Relaxed surfaces of Rb2Pd3S4 (Fmmm)

Miller indices refer to the conventional cell with roughly a = 6.2 Å, b = 10.8 Å, c = 13.6 Å. A slab's termination, or an adsorbate's site, needn't be the most stable one. Unless it was free, the lattice is the bulk crystal's, which may come from another functional.

A (001) slab (6 Pd, 4 Rb and 8 S atoms), relaxed in r2SCAN:
18
Lattice="6.1586 0 0 2.9675 5.3965 0 0 0 26.9713" pbc="T T F"
Rb 0 0 7.996
S 3.015 1.783 8.552
S 6.111 3.614 8.552
Pd 3.079 0 10.098
Pd 1.484 2.698 10.098
Pd 4.563 2.698 10.08
S 3.041 1.798 11.631
S 6.085 3.598 11.631
Rb 0 0 12.261
Rb 4.563 2.698 14.711
S 1.522 0.9 15.34
S 7.604 4.497 15.34
Pd 0 0 16.892
Pd 3.079 0 16.874
Pd 1.484 2.698 16.874
S 1.548 0.916 18.419
S 7.578 4.481 18.419
Rb 4.563 2.698 18.975
